Relaxed surfaces of Hf6TeN2 (C2221)

Miller indices refer to the conventional cell with roughly a = 5.5 Å, b = 22.2 Å, c = 5.2 Å. A slab's termination, or an adsorbate's site, needn't be the most stable one. Unless it was free, the lattice is the bulk crystal's, which may come from another functional.

A (131) slab (48 Hf, 16 N and 8 Te atoms), relaxed in r2SCAN with the first 29 atoms held:
72
Lattice="7.5314 0 0 1.7841 12.5258 0 0 0 29.2753" pbc="T T F"
N 1.057 1.32 12.258
Hf 4.861 4.817 12.289
Hf 6.575 10.208 12.337
Hf 2.938 10.054 12.643
Hf 2.597 2.791 12.923
N 4.822 2.718 12.964
Hf 7.048 2.728 13.047
Te 8.462 7.898 13.37
Te 4.882 7.816 13.532
Hf 4.78 0.583 13.612
N 1.057 4.316 13.771
Hf 1.165 0.275 14.221
Hf 2.767 5.612 14.357
Hf 6.877 5.556 14.466
N 2.907 10.549 14.811
Hf 8.22 10.777 14.852
Hf 5.124 10.717 14.97
Hf 4.783 3.42 15.054
Hf 1.161 3.119 15.649
N 6.672 12.148 15.618
Hf 2.875 8.51 15.698
Hf 6.77 8.356 16.004
N 1.122 1.02 16.324
Hf 6.428 1.093 16.284
Hf 3.348 1.031 16.408
Te 4.763 6.201 16.73
Te 1.182 6.119 16.893
Hf 2.864 11.411 16.973
N 4.888 2.619 17.132
Hf 1.007 3.512 7.707
N 0.966 1.397 8.192
Hf 6.302 1.632 8.272
Hf 3.172 1.569 8.428
N 4.731 3.017 8.876
Hf 1.009 6.446 8.989
Hf 2.671 11.953 9.01
Hf 6.694 11.79 9.349
N 0.965 4.402 9.635
Hf 6.259 4.445 9.589
Hf 3.222 4.393 9.687
Te 8.558 9.387 10.048
Te 4.631 9.711 10.013
Hf 0.936 2.321 10.349
N 4.743 5.931 10.33
Hf 6.374 7.266 10.844
Hf 4.875 1.981 10.908
Hf 3.125 7.222 10.931
Hf 4.384 12.487 11.446
N 6.615 12.255 11.471
Hf 8.826 12.423 11.61
Hf 0.951 5.143 11.693
Hf 6.776 11.073 17.554
Hf 3.172 3.855 17.85
Hf 6.583 3.939 17.772
N 6.754 8.817 18.158
Hf 4.491 9.076 18.293
Hf 1.064 1.728 18.389
Hf 1.468 9.025 18.396
Hf 4.975 1.416 19.01
N 2.972 10.443 19.044
Hf 6.694 6.832 19.148
Hf 3.084 6.554 19.213
N 6.745 11.829 19.613
Hf 4.494 11.9 19.611
Hf 8.975 11.86 19.707
Te 1.088 4.427 20.051
Hf 6.706 9.742 20.19
Te 4.931 4.295 20.351
N 1.178 0.809 20.47
Hf 2.834 2.074 21.003
Hf 7.017 2.048 21.06
Hf 6.695 12.512 21.638

A (201) slab (60 Hf, 20 N and 10 Te atoms), relaxed in r2SCAN with the first 29 atoms held:
90
Lattice="11.8456 0 0 5.9228 11.1803 0 0 0 26.2577" pbc="T T F"
N 3.612 4.807 11.091
N 15.458 8.164 11.091
Hf 11.357 4.76 11.342
Hf 11.358 7.943 11.35
Hf 11.313 1.596 11.506
Hf 5.101 3.238 11.52
Hf 5.095 6.42 11.515
Te 5.339 0 11.573
Hf 5.254 9.584 11.576
N 7.183 3.016 12.288
N 7.183 6.373 12.288
Te 9.027 0 13.002
Hf 9.112 9.584 12.999
Hf 3.052 1.596 13.069
Hf 9.264 3.238 13.055
Hf 9.271 6.42 13.061
Hf 3.008 4.76 13.234
Hf 14.853 7.943 13.225
N 10.753 4.807 13.485
N 10.753 8.164 13.485
Hf 6.652 4.76 13.735
Hf 6.653 7.943 13.744
Hf 6.609 1.596 13.9
Hf 12.242 3.238 13.914
Hf 12.235 6.42 13.908
Te 0.634 0 13.967
Hf 12.394 9.584 13.97
N 2.478 3.016 14.682
N 14.323 6.373 14.682
N 4.827 6.368 8.047
N 4.77 3.117 8.06
Te 12.373 11.022 8.183
Hf 12.666 1.719 8.399
Hf 6.764 3.213 8.373
Hf 6.82 6.492 8.421
N 8.229 4.824 8.496
Hf 12.445 7.919 8.511
Hf 6.761 9.693 8.512
Hf 12.425 4.717 8.571
N 8.275 8.149 8.644
Hf 3.847 4.766 8.827
Hf 15.985 8.047 8.908
Hf 9.814 3.29 9.045
Te 10.105 0.063 9.096
Hf 4.039 1.55 9.075
Hf 9.792 6.407 9.101
Hf 9.906 9.481 9.176
N 11.859 3.051 9.939
N 11.89 6.365 9.888
Hf 7.764 1.607 10.624
Hf 13.779 9.595 10.562
Te 1.896 0.046 10.719
Hf 13.953 6.449 10.748
Hf 2.101 3.238 10.775
Hf 7.763 4.756 10.855
Hf 7.723 7.937 10.87
Te 4.333 0.02 15.366
Hf 16.253 9.574 15.44
Hf 4.537 3.24 15.533
Hf 4.544 6.419 15.513
Hf 10.264 1.595 15.573
Hf 10.213 7.971 15.64
Hf 10.233 4.787 15.658
N 6.06 4.838 15.885
N 6.057 8.165 15.914
Hf 13.713 4.764 16.095
Hf 13.767 7.946 16.084
Hf 7.595 3.281 16.2
Hf 7.583 6.452 16.242
Te 7.78 0.066 16.275
Hf 1.909 1.637 16.406
Hf 7.765 9.619 16.438
N 9.69 3.084 17.085
N 9.656 6.395 17.112
Hf 5.659 1.565 17.787
Hf 11.669 9.532 17.796
Hf 11.78 6.434 17.901
Te 11.444 0.068 17.957
Hf 11.763 3.348 18.006
Hf 5.686 4.693 18.029
Hf 5.608 8.047 18.02
N 13.309 8.128 18.316
Hf 9.105 4.739 18.419
N 13.35 4.855 18.413
Hf 3.075 3.307 18.493
Hf 14.812 6.47 18.451
Hf 9.112 7.971 18.459
Hf 14.818 9.634 18.473
Hf 8.837 1.744 18.601
Te 9.259 11.094 18.852

A (111) slab (36 Hf, 12 N and 6 Te atoms), relaxed in r2SCAN with the first 20 atoms held:
54
Lattice="7.5314 0 0 -1.9158 11.3377 0 0 0 26.0016" pbc="T T F"
Hf 0.952 7.106 11.076
Hf 4.865 3.856 11.213
Hf 4.861 6.995 11.734
Te 0.931 10.259 11.853
Te 4.882 10.228 12.032
N 4.822 1.88 12.443
Hf 2.605 2.11 12.415
Hf 7.04 2.088 12.545
N 1.057 3.646 12.74
Hf 2.597 5.249 12.94
N 4.822 5.191 13.001
Hf -0.484 5.226 13.077
N 1.057 6.957 13.298
Hf 2.767 8.367 13.473
Hf -0.654 8.347 13.594
Hf 4.791 0.196 13.895
Hf 1.154 0.139 14.233
Hf 4.78 3.344 14.252
Hf 4.783 6.481 14.789
Hf 1.165 3.231 14.926
Hf 1.017 4.435 7.724
Hf 1.01 7.598 8.106
Te 1.003 10.589 8.238
Te 4.637 11.066 8.251
N 1.005 2.582 8.782
Hf 6.325 2.75 8.766
Hf 3.203 2.755 8.89
N 4.756 4.257 8.933
N 0.983 5.818 9.323
Hf 6.275 5.833 9.259
Hf 3.24 5.826 9.356
N 4.751 7.477 9.537
Hf -1.171 8.924 9.637
Hf 3.14 8.924 9.723
Hf 1.016 0.843 10.098
Hf 4.802 0.769 10.488
Hf 0.959 4.018 10.61
Hf 1.142 6.385 15.45
Te 4.764 9.628 15.48
Te 1.146 9.585 15.832
N 1.132 1.258 16.136
Hf 6.404 1.528 16.192
Hf 3.373 1.497 16.35
N 4.88 3.06 16.53
Hf 6.409 4.635 16.648
N 1.135 4.571 16.677
Hf 3.367 4.614 16.757
N 4.901 6.263 17.045
Hf -1.004 7.693 17.144
Hf 3.206 7.669 17.236
Hf -0.968 10.985 17.585
Hf 3.2 10.679 17.703
Hf 1.09 2.739 17.831
Hf 1.084 5.846 18.389

A (112) slab (60 Hf, 20 N and 10 Te atoms), relaxed in r2SCAN with the first 34 atoms held:
90
Lattice="11.4984 0 0 2.5096 11.7044 0 0 0 26.7047" pbc="T T F"
Hf 8.103 3.244 11.195
Hf 7.743 8.91 11.285
N 2.305 0.016 11.557
Hf 10.849 8.412 11.664
Te 11.215 2.518 11.771
N 8.079 11.021 11.911
Hf 2.454 7.816 12.138
Hf 2.901 2.063 12.211
Hf 5.997 1.407 12.546
Hf 5.501 7.097 12.628
Hf 9.044 0.586 12.834
N 4.674 3.164 12.923
Hf 8.597 6.439 12.957
Hf 3.159 11.556 13.033
Te 11.782 5.814 13.063
Hf 6.265 10.955 13.209
N 7.938 2.464 13.277
Hf 3.395 4.92 13.305
Hf 6.488 4.248 13.641
Hf 9.358 10.286 13.55
N 3.56 7.059 13.913
Hf 9.594 3.75 14.02
Te 12.47 9.561 14.127
N 6.824 6.359 14.266
Hf 1.199 3.154 14.493
Hf 4.156 9.105 14.567
Hf 7.252 8.45 14.902
Hf 4.246 2.435 14.984
Hf 10.299 7.629 15.189
Hf 7.343 1.777 15.313
N 5.929 10.207 15.279
Te 10.527 1.152 15.419
Hf 1.904 6.894 15.388
Hf 5.01 6.293 15.564
Hf 5.414 11.152 7.762
N 4.688 0.688 8.106
Hf 5.459 4.776 8.097
Hf 8.43 10.585 8.13
Te 11.624 3.244 8.242
Hf 8.598 4.065 8.321
Hf 11.428 9.908 8.346
N 7.815 0.029 8.48
Hf 3.459 2.455 8.524
Hf 6.151 8.379 8.491
Hf 3.068 9.384 8.503
Hf 6.47 1.819 8.842
Hf 9.389 7.69 8.837
Hf 9.471 1.277 9.165
N 3.644 4.589 9.181
Te 12.488 7.157 9.334
N 6.83 3.985 9.514
Hf 1.202 0.716 9.724
Hf 4.128 6.689 9.901
Hf 4.263 0.124 10.335
Hf 7.251 6.048 10.26
Hf 10.31 5.182 10.433
Hf 1.955 4.452 10.523
N 5.928 7.818 10.579
Hf 9.85 11.116 10.651
Te 12.982 10.494 10.78
Hf 5.045 3.822 10.865
N 9.19 7.142 10.903
Hf 4.662 9.605 10.917
Hf 2.131 0.277 15.583
N 9.194 9.494 15.638
Hf 8.119 5.603 15.86
Hf 7.787 11.291 15.903
N 2.313 2.407 16.269
Te 11.163 4.876 16.319
Hf 10.853 10.839 16.404
N 5.547 1.666 16.638
Hf 2.96 4.441 17.044
Hf 2.497 10.337 17.117
Hf 6.011 3.791 17.309
Hf 5.588 9.785 17.511
Hf 9.004 3.047 17.578
Hf 0.677 2.235 17.74
Hf 3.711 1.574 17.789
N 4.762 5.636 17.795
Te 11.785 8.197 17.813
Hf 8.708 8.953 17.769
N 7.897 4.859 18.038
Hf 3.381 7.296 17.969
Hf 6.839 0.908 18.167
Hf 6.622 6.659 18.169
N 3.739 9.297 18.264
Hf 9.661 6.082 18.463
N 6.887 8.638 18.567
Hf 12.434 5.388 18.809
Te 9.77 0.466 18.913

A (221) slab (60 Hf, 20 N and 10 Te atoms), relaxed in r2SCAN with the first 34 atoms held:
90
Lattice="11.4984 0 0 1.2548 11.7789 0 0 0 26.9402" pbc="T T F"
Hf 7.343 3.375 11.322
Hf 9.594 8.909 11.445
N 7.938 7.434 11.622
N 2.305 4.444 11.715
Hf 5.997 6.15 11.672
Te 10.527 2.938 11.782
Hf 8.103 11.54 11.83
Hf 1.199 8.716 12.182
N 5.569 4.096 12.418
Hf 9.044 5.666 12.394
Hf 2.14 2.368 12.512
Te 11.215 11.305 12.726
Hf 0.65 5.197 12.994
Hf 4.246 8.435 13.005
Hf 5.233 2.032 13.184
N 3.419 0.734 13.26
Hf 2.901 11.205 13.352
Hf 3.756 4.822 13.496
Hf 7.343 8.106 13.663
Hf 8.339 1.861 13.786
N 6.684 0.387 13.963
Hf 5.997 10.882 14.012
Te 10.527 7.67 14.123
N 2.305 9.175 14.056
Hf 6.848 4.492 14.17
Hf 11.443 1.668 14.522
Hf 9.044 10.397 14.735
N 5.569 8.827 14.759
Hf 2.14 7.099 14.853
Te 9.96 4.258 15.067
Hf 2.991 1.388 15.346
Hf 12.148 9.929 15.335
Hf 5.233 6.763 15.525
N 3.419 5.466 15.601
Hf 2.556 10.983 7.812
Te 11.464 2.003 8.038
Hf 3.479 4.97 8.089
Hf 5.489 10.769 8.412
N 4.763 3.163 8.454
Hf 1.881 7.546 8.529
Hf 3.06 1.82 8.575
Hf 6.457 4.482 8.733
Hf 4.966 7.402 8.808
Hf 8.564 10.395 9.069
N 7.858 2.802 9.164
Hf 9.519 4.137 9.206
Hf 6.013 1.482 9.294
Te 11.65 10.052 9.362
N 3.636 11.553 9.442
Hf 8.165 6.938 9.509
Hf 8.996 1.053 9.835
Hf 1.289 4.041 9.792
N 6.83 11.161 10.065
Te 11.173 6.518 10.324
Hf 3.406 9.45 10.282
Hf 0.62 0.52 10.603
Hf 4.24 3.62 10.712
N 4.711 7.783 10.94
Hf 6.495 9.109 10.923
Hf 2.951 6.458 10.968
Hf 3.787 0.168 11.138
Hf 1.655 4.148 15.61
Hf 3.755 9.604 15.816
Hf 6.075 0.996 16.019
Hf 8.297 6.63 16.19
Hf 4.784 3.804 16.28
N 6.671 5.125 16.318
N 1.071 2.107 16.361
Hf 6.835 9.266 16.452
Te 9.266 0.717 16.582
Hf 11.385 6.305 16.973
N 4.285 1.759 17.082
Hf 7.762 3.309 17.076
Hf 0.908 0.063 17.272
Te 10.024 9.043 17.329
Hf 11.028 3.027 17.645
Hf 2.929 5.765 17.824
Hf 1.649 8.837 17.911
Hf 5.198 11.459 17.888
Hf 2.485 2.508 18.038
N 3.366 10.129 18.14
N 1.276 6.892 18.281
Hf 6.117 5.691 18.418
Hf 8.209 11.265 18.406
Hf 4.796 8.506 18.552
N 6.601 9.799 18.671
Hf 5.521 2.198 18.761
Te 9.184 5.271 18.88
N 4.385 6.568 18.979
Hf 7.85 8.132 19.053

A (132) slab (60 Hf, 20 N and 10 Te atoms), relaxed in r2SCAN with the first 36 atoms held:
90
Lattice="11.9704 0 0 4.7385 11.7314 0 0 0 27.045" pbc="T T F"
N 5.238 11.01 11.343
Hf 5.688 5.865 11.422
Hf 8.157 0.854 11.613
Hf 12.029 4.211 11.635
N 13.634 5.744 11.774
Hf 3.103 7.573 11.77
Hf 9.609 6.046 11.991
Hf 7.363 10.99 12.015
Te 5.744 2.708 12.177
N 5.238 7.81 12.36
Hf 11.961 1.126 12.471
Hf 12.831 9.618 12.722
Hf 3.267 4.572 12.772
Hf 7.372 7.957 12.979
N 8.812 9.661 13.014
Hf 10.261 11.324 13.063
Te 9.552 3.032 13.197
Hf 4.793 9.795 13.278
N 12.387 11.727 13.601
Hf 12.837 6.583 13.68
Hf 3.335 1.571 13.871
Hf 7.208 4.928 13.893
N 8.812 6.462 14.031
Hf 10.252 8.291 14.028
Hf 4.787 6.764 14.248
Hf 14.513 11.708 14.273
Te 12.894 3.426 14.435
N 12.387 8.528 14.618
Hf 7.14 1.844 14.728
Hf 10.417 5.289 15.03
Hf 8.01 10.335 14.98
Hf 14.521 8.675 15.236
Hf 0.701 0.31 15.321
N 15.961 10.379 15.272
Te 4.731 3.75 15.455
Hf 11.942 10.512 15.536
Hf 4.775 9.59 7.791
Hf 14.46 11.499 8.173
N 6.37 8.154 8.424
Hf 10.54 8.279 8.378
Hf 7.83 9.777 8.569
Te 7.058 1.454 8.712
Hf 4.857 6.636 8.735
Hf 14.187 8.45 8.734
N 9.952 10.185 9.098
Hf 10.558 5.179 9.247
Hf 0.941 0.093 9.377
Hf 4.923 3.606 9.443
N 6.402 5.117 9.406
Hf 7.864 6.838 9.429
Hf 2.277 5.266 9.731
Hf 12.113 10.307 9.813
Te 10.588 2.119 9.859
Hf 4.71 0.308 10.121
N 10.064 7.084 10.064
Hf 8.015 3.883 10.254
Hf 5.739 8.899 10.537
Te 2.458 2.28 10.81
Hf 12.175 7.258 10.792
N 13.612 8.936 10.775
Hf 15.089 10.564 10.796
Hf 9.535 9.019 11.055
N 2.838 0.724 15.881
Hf 8.087 7.315 15.955
Hf 2.411 5.62 16.226
Hf 5.451 8.957 16.203
Hf 10.502 2.281 16.255
N 3.97 7.179 16.291
Hf 11.938 7.458 16.457
Hf 4.967 0.669 16.668
Te 8.069 4.19 16.805
N 7.562 9.275 16.861
Hf 2.351 2.509 17.09
Hf 5.661 6.037 17.243
Hf 15.495 11.087 17.427
Hf 9.733 9.396 17.54
Hf 7.826 1.018 17.57
Te 11.885 4.521 17.613
N 11.24 11.056 17.704
Hf 7.071 11.219 17.677
N 9.857 1.17 17.778
Hf 5.537 3.124 18.12
Hf 3.284 7.971 18.288
Hf 9.553 6.466 18.39
Hf 12.664 9.585 18.4
N 11.174 7.94 18.567
Hf 7.094 8.247 18.671
N 14.633 9.843 18.761
Te 3.37 5.005 19.091
Hf 12.633 6.676 19.321

A (241) slab (60 Hf, 20 N and 10 Te atoms), relaxed in r2SCAN with the first 36 atoms held:
90
Lattice="11.8456 0 0 3.4867 12.1623 0 0 0 27.1415" pbc="T T F"
Te 6.557 7.496 11.465
Hf 7.531 2.201 11.738
Hf 10.148 3.87 11.709
Hf 3.341 10.831 11.901
N 6.048 3.971 12.035
Hf 12.532 8.99 12.032
Hf 4.407 5.468 12.147
Hf 1.948 3.665 12.186
N 9.619 1.854 12.43
Hf 6.319 10.493 12.691
Hf 8.931 12.161 12.664
Te 10.245 6.934 12.778
N 4.83 12.105 12.914
Hf 7.69 5.085 13.04
Hf 12.575 11.963 13.126
Hf 11.707 1.593 13.159
N 8.401 9.987 13.309
Hf 4.27 8.375 13.468
Te 13.697 6.554 13.666
Hf 2.826 1.259 13.938
Hf 5.443 2.927 13.909
Hf 10.482 9.889 14.102
N 1.344 3.029 14.235
Hf 7.827 8.047 14.232
Hf 11.548 4.525 14.348
Hf 9.089 2.723 14.386
N 4.914 0.911 14.63
Hf 13.46 9.551 14.891
Hf 4.226 11.218 14.865
Te 5.54 5.991 14.979
N 11.971 11.163 15.114
Hf 2.985 4.143 15.24
Hf 7.871 11.021 15.326
Hf 7.002 0.65 15.36
N 3.696 9.045 15.509
Hf 11.411 7.432 15.669
Hf 9.04 0.509 7.78
Hf 10.154 10.876 7.851
Hf 0.304 0.259 8.397
Hf 3.002 1.736 8.417
N 10.637 1.887 8.45
Hf 6.467 1.605 8.737
Hf 9.15 3.374 8.981
N 5.858 11.907 8.986
Hf 13.628 10.304 9.144
Te 11.104 8.503 9.32
Hf 12.174 3.125 9.501
Hf 3.042 4.758 9.577
N 10.673 4.82 9.708
Hf 5.377 10.01 9.82
Hf 7.978 11.771 9.772
Hf 6.516 4.65 10.019
Hf 9.14 6.292 10.039
N 2.473 2.797 10.194
Hf 10.196 0.938 10.537
Te 3.091 7.823 10.457
Hf 11.025 11.487 10.497
Hf 12.288 5.986 10.616
N 6.037 0.909 10.75
Hf 1.893 0.797 10.992
Hf 4.543 2.517 11.027
N 13.102 10.93 11.148
Hf 8.939 9.34 11.236
Te 8.975 5.565 15.77
Hf 9.986 0.353 16.078
Hf 0.76 1.983 16.119
Hf 5.81 8.962 16.424
Hf 4.337 1.8 16.524
N 8.489 2.068 16.451
Hf 3.113 7.163 16.508
Hf 6.802 3.55 16.565
N 3.707 12.105 16.81
Hf 8.719 8.614 17.095
Te 12.559 4.954 17.203
Hf 11.68 10.225 17.204
N 10.73 8.414 17.274
Hf 3.167 10.094 17.412
Hf 10.095 3.161 17.461
N 7.348 10.247 17.49
Hf 6.705 6.303 17.645
Hf 5.8 11.875 17.57
Te 4.226 4.693 17.99
Hf 8.784 11.683 18.236
Hf 7.968 1.06 18.399
N 3.804 1.12 18.646
Hf 2.154 2.558 18.644
N 10.746 11.341 18.614
Hf 11.477 0.803 18.687
Hf 5.334 2.399 19.335
Te 7.885 4.004 19.399

A (201) slab (60 Hf, 20 N and 10 Te atoms), relaxed in r2SCAN with the first 34 atoms held:
90
Lattice="11.8456 0 0 5.9228 11.1803 0 0 0 26.9693" pbc="T T F"
Hf 11.357 4.76 11.342
Hf 11.358 7.943 11.35
Hf 11.313 1.596 11.506
Hf 5.101 3.238 11.52
Hf 5.095 6.42 11.515
Te 5.339 0 11.573
Hf 5.254 9.584 11.576
N 7.183 3.016 12.288
N 7.183 6.373 12.288
Te 9.027 0 13.002
Hf 9.112 9.584 12.999
Hf 3.052 1.596 13.069
Hf 9.264 3.238 13.055
Hf 9.271 6.42 13.061
Hf 3.008 4.76 13.234
Hf 14.853 7.943 13.225
N 10.753 4.807 13.485
N 10.753 8.164 13.485
Hf 6.652 4.76 13.735
Hf 6.653 7.943 13.744
Hf 6.609 1.596 13.9
Hf 12.242 3.238 13.914
Hf 12.235 6.42 13.908
Te 0.634 0 13.967
Hf 12.394 9.584 13.97
N 2.478 3.016 14.682
N 14.323 6.373 14.682
Te 4.322 0 15.396
Hf 4.559 3.238 15.449
Hf 16.252 9.584 15.393
Hf 10.193 1.596 15.463
Hf 4.566 6.42 15.455
Hf 10.149 4.76 15.628
Hf 10.148 7.943 15.619
N 4.731 3.123 8.001
Te 12.324 10.949 8.145
Hf 12.654 1.701 8.403
Hf 6.72 3.358 8.355
N 8.249 4.891 8.541
Hf 6.761 6.495 8.521
Hf 12.44 7.934 8.513
Hf 6.745 9.638 8.471
Hf 12.427 4.722 8.567
N 8.258 8.124 8.664
Hf 3.947 4.782 8.879
Hf 4.041 1.576 9.041
Hf 9.804 3.323 9.037
Hf 15.977 8.072 8.972
Te 10.094 0.07 9.075
Hf 9.777 6.42 9.105
Hf 9.879 9.486 9.187
N 11.859 3.052 9.928
N 11.903 6.372 9.882
Hf 7.734 1.629 10.564
Hf 13.772 9.614 10.551
Te 1.883 0.021 10.705
Hf 2.118 3.26 10.747
Hf 13.965 6.448 10.738
Hf 7.774 4.758 10.865
Hf 7.73 7.945 10.888
N 3.621 4.832 11.071
N 15.47 8.169 11.071
N 6.041 4.831 15.919
N 6.047 8.168 15.918
Hf 13.724 4.756 16.093
Hf 13.78 7.933 16.1
Te 7.75 0.053 16.25
Hf 7.561 3.251 16.192
Hf 7.555 6.448 16.244
Hf 1.911 1.612 16.362
Hf 7.73 9.596 16.44
N 9.643 3.049 17.038
N 9.623 6.369 17.094
Hf 5.625 1.507 17.756
Hf 11.603 9.502 17.787
Te 11.386 0.061 17.896
Hf 11.713 3.29 17.931
Hf 11.731 6.397 17.863
Hf 5.748 4.696 18.103
Hf 5.571 8.035 18.086
N 13.239 8.133 18.323
Hf 9.091 4.712 18.405
N 13.304 4.778 18.435
Hf 14.742 9.671 18.444
Hf 3.009 3.245 18.452
Hf 14.71 6.451 18.542
Hf 9.084 7.939 18.46
Hf 8.802 1.737 18.582
Te 9.189 11.143 18.823
N 4.852 6.343 18.9

A (221) slab (60 Hf, 20 N and 10 Te atoms), relaxed in r2SCAN with the first 33 atoms held:
90
Lattice="11.4984 0 0 1.2548 11.7789 0 0 0 26.6099" pbc="T T F"
Hf 4.743 3.834 11.341
N 6.684 5.118 11.292
N 1.05 2.128 11.385
Te 9.272 0.622 11.452
Hf 6.848 9.224 11.499
Hf 11.443 6.4 11.851
N 4.315 1.78 12.087
Hf 7.789 3.35 12.064
Hf 0.886 0.052 12.182
Te 9.96 8.989 12.396
Hf 10.893 2.881 12.664
Hf 2.991 6.119 12.675
N 3.419 10.197 12.93
Hf 5.233 11.495 12.853
Hf 1.646 8.889 13.021
Hf 2.501 2.506 13.165
Hf 6.088 5.79 13.333
Hf 8.339 11.324 13.456
N 6.684 9.849 13.633
N 1.05 6.859 13.725
Hf 4.743 8.565 13.682
Hf 5.593 2.176 13.84
Te 9.272 5.353 13.792
Hf 11.443 11.131 14.192
N 4.315 6.511 14.428
Hf 7.789 8.081 14.405
Hf 0.886 4.783 14.522
Te 8.705 1.942 14.736
Hf 10.893 7.612 15.005
Hf 2.991 10.85 15.016
Hf 3.978 4.447 15.194
N 2.165 3.15 15.271
Hf 0.391 1.841 15.362
Hf 2.229 2.603 7.763
Te 11.423 11.578 7.751
N 3.494 0.817 8.142
Hf 0.617 5.068 8.191
Hf 4.158 8.433 8.157
Hf 2.99 11.272 8.318
Hf 5.198 2.148 8.426
Hf 3.694 5.03 8.502
Hf 7.31 8.074 8.727
N 6.586 0.475 8.875
Hf 8.252 1.811 8.895
Te 10.427 7.685 9.039
Hf 5.991 10.934 8.958
N 2.414 9.252 9.064
Hf 6.895 4.625 9.179
Hf 11.536 1.773 9.467
Hf 9.012 10.519 9.476
N 5.567 8.834 9.709
Hf 2.13 7.154 9.881
Te 9.903 4.199 10.011
Hf 12.19 9.93 10.211
Hf 2.986 1.3 10.395
N 3.434 5.485 10.61
Hf 5.226 6.791 10.589
Hf 1.692 4.142 10.669
Hf 3.812 9.625 10.853
Hf 6.08 1.03 11.033
Hf 8.346 6.624 11.084
Hf 2.513 7.26 15.498
Hf 6.079 10.503 15.665
Hf 7.046 4.318 15.843
Hf 3.525 1.494 15.95
N 5.423 2.816 15.993
Hf 5.614 6.941 16.122
Te 9.247 10.195 16.09
N 12.556 11.551 16.084
Hf 10.156 4.029 16.713
Hf 6.518 0.992 16.767
N 4.3 11.228 16.762
Te 8.779 6.743 16.957
Hf 12.442 9.489 16.997
Hf 9.73 0.56 17.381
Hf 1.705 3.486 17.502
Hf 4.004 9.152 17.555
Hf 1.258 0.197 17.737
Hf 11.885 6.616 17.701
N 2.222 7.787 17.785
N 11.565 4.624 17.975
Hf 7.084 9.027 18.024
Hf 4.89 3.346 18.101
Hf 3.62 6.193 18.233
N 5.427 7.47 18.347
Hf 5.565 11.711 18.422
Te 7.945 2.994 18.546
Hf 10.004 8.915 18.529
N 3.181 4.261 18.651
Hf 6.672 5.883 18.757
